Relaxed structures from a DFT study of Mg on Ga's site next to a vacancy of N in GaN (P63mc)

They can include metastable forms, forms that only their symmetry keeps from distorting, and reference structures, such as a clean host or a free molecule. Many lattices were held, and may come from another functional. Learned potentials proposed many of the starting structures, and made any amorphous part.

A supercell with the defect (77 Ga, 1 Mg and 77 N atoms, charge +1, net moment 1 μB), relaxed in HSE06:
155
Lattice="11.1438 -2.7574 5.1846 -1.592 -8.2721 10.3692 6.3679 -5.5148 -10.3692" pbc="T T T"
N 7.963 -6.435 -8.418
Ga 6.365 -7.356 -7.778
N 6.368 -7.355 -5.827
N 9.556 -7.354 -5.823
N 12.736 -7.34 -5.811
N 4.775 -4.599 -5.822
Ga 6.371 -9.189 -5.184
Ga 4.778 -6.438 -5.189
Ga 7.961 -6.442 -5.186
Ga 11.143 -6.432 -5.175
N 6.365 -9.192 -3.231
N 9.55 -9.193 -3.229
N 12.735 -9.191 -3.234
N 15.922 -9.19 -3.229
N 4.775 -6.442 -3.242
N 7.96 -6.442 -3.241
N 11.142 -6.433 -3.227
N 3.176 -3.673 -3.243
N 6.369 -3.691 -3.211
Ga 4.777 -10.108 -2.588
Ga 7.957 -10.104 -2.594
Ga 11.145 -10.103 -2.597
Ga 14.326 -10.106 -2.601
Ga 6.367 -7.351 -2.592
Ga 9.551 -7.355 -2.59
Ga 12.734 -7.354 -2.595
Ga 15.919 -7.354 -2.594
Ga 4.743 -4.615 -2.584
Ga 7.992 -4.616 -2.582
N 4.696 -4.625 -0.673
N 8.041 -4.626 -0.672
N 6.369 -12.869 -0.636
N 4.777 -10.111 -0.635
N 7.96 -10.105 -0.639
N 11.147 -10.118 -0.64
N 14.325 -10.108 -0.645
N 3.173 -7.369 -0.639
N 9.564 -7.368 -0.64
N 12.738 -7.356 -0.642
N 6.368 -7.347 -0.638
N 11.167 -4.594 -0.638
N 3.19 -1.846 -0.645
Ga 4.774 -11.944 0.005
Ga 7.937 -11.922 0.004
Ga 11.146 -11.934 0.013
Ga 14.349 -11.925 0.004
Ga 3.185 -9.194 0.006
Ga 6.365 -9.179 0.001
Ga 9.558 -9.191 0
Ga 12.736 -9.188 -0.001
Ga 4.761 -6.431 -0.01
Ga 7.977 -6.433 -0.009
Ga 11.146 -6.436 -0.005
Ga 14.324 -6.437 -0.008
Mg 6.369 -3.792 0.021
Ga 3.171 -3.707 0.002
Ga 9.563 -3.706 0.004
Ga 1.565 -0.917 0.004
N 11.141 -6.434 1.95
N 9.555 -14.704 1.955
N 14.325 -11.953 1.952
N 4.779 -11.948 1.96
N 7.963 -11.95 1.953
N 11.145 -11.948 1.957
N 3.187 -9.192 1.963
N 6.368 -9.189 1.959
N 9.554 -9.191 1.953
N 12.737 -9.192 1.952
N 1.591 -6.433 1.952
N 4.774 -6.428 1.951
N 7.961 -6.428 1.951
N 3.178 -3.678 1.955
N 6.368 -3.661 2.022
N 9.557 -3.676 1.957
Ga 6.37 -12.87 2.591
Ga 9.556 -12.85 2.608
Ga 12.735 -12.85 2.612
Ga 4.778 -10.109 2.591
Ga 7.964 -10.104 2.586
Ga 11.145 -10.101 2.595
Ga 14.327 -10.11 2.595
Ga 12.728 -7.354 2.591
Ga 3.186 -7.345 2.583
Ga 6.368 -7.341 2.579
Ga 9.548 -7.349 2.588
Ga 1.588 -4.597 2.592
Ga 4.782 -4.587 2.598
Ga 7.952 -4.589 2.599
Ga 11.143 -4.601 2.589
Ga 3.171 -1.856 2.603
Ga 6.368 -1.856 2.613
N 6.373 -12.872 4.546
N 9.553 -12.868 4.547
N 1.594 -10.111 4.544
N 7.966 -10.112 4.542
N 11.142 -10.113 4.546
N 9.544 -7.354 4.545
N 12.712 -7.352 4.544
N 3.183 -7.347 4.545
N 6.367 -7.345 4.543
N 1.589 -4.594 4.547
N 11.143 -4.598 4.544
N 14.328 -15.623 4.551
N 12.736 -12.871 4.552
N 4.78 -10.113 4.569
N 4.769 -4.596 4.557
N 7.965 -4.596 4.558
Ga 3.17 -9.18 5.144
Ga 6.389 -9.177 5.143
Ga 12.735 -14.706 5.194
Ga 4.778 -11.972 5.161
Ga 7.963 -11.949 5.181
Ga 11.145 -11.947 5.189
Ga 9.557 -9.189 5.181
Ga 12.734 -9.192 5.18
Ga 1.592 -6.427 5.182
Ga 4.776 -6.428 5.18
Ga 7.962 -6.429 5.182
Ga 11.133 -6.438 5.185
Ga 3.183 -3.678 5.188
Ga 6.367 -3.675 5.176
Ga 9.549 -3.678 5.188
N 12.737 -14.706 7.144
N 7.968 -11.945 7.127
N 11.146 -11.948 7.138
N 3.175 -9.184 7.141
N 6.38 -9.184 7.139
N 9.551 -9.191 7.14
N 1.59 -6.434 7.14
N 4.776 -6.436 7.14
N 7.959 -6.436 7.141
N 11.14 -6.434 7.139
Ga 4.778 -10.11 7.514
Ga 9.558 -12.869 7.779
Ga 12.735 -12.868 7.773
Ga 1.579 -10.123 7.765
Ga 7.975 -10.122 7.765
Ga 11.148 -10.111 7.771
Ga 0 -7.353 7.777
Ga 9.553 -7.352 7.775
Ga 3.183 -7.335 7.765
Ga 6.369 -7.336 7.765
N 7.956 -10.119 9.725
N 11.147 -10.112 9.729
N 9.549 -7.355 9.732
N 3.189 -7.346 9.725
N 6.362 -7.349 9.724
Ga 11.15 -11.95 10.37
Ga 9.579 -9.187 10.374
Ga 3.029 -9.096 10.432
Ga 6.523 -9.098 10.433
N 11.147 -11.947 12.327
N 6.367 -9.189 12.327
N 9.55 -9.192 12.324
Ga 7.974 -10.127 12.976
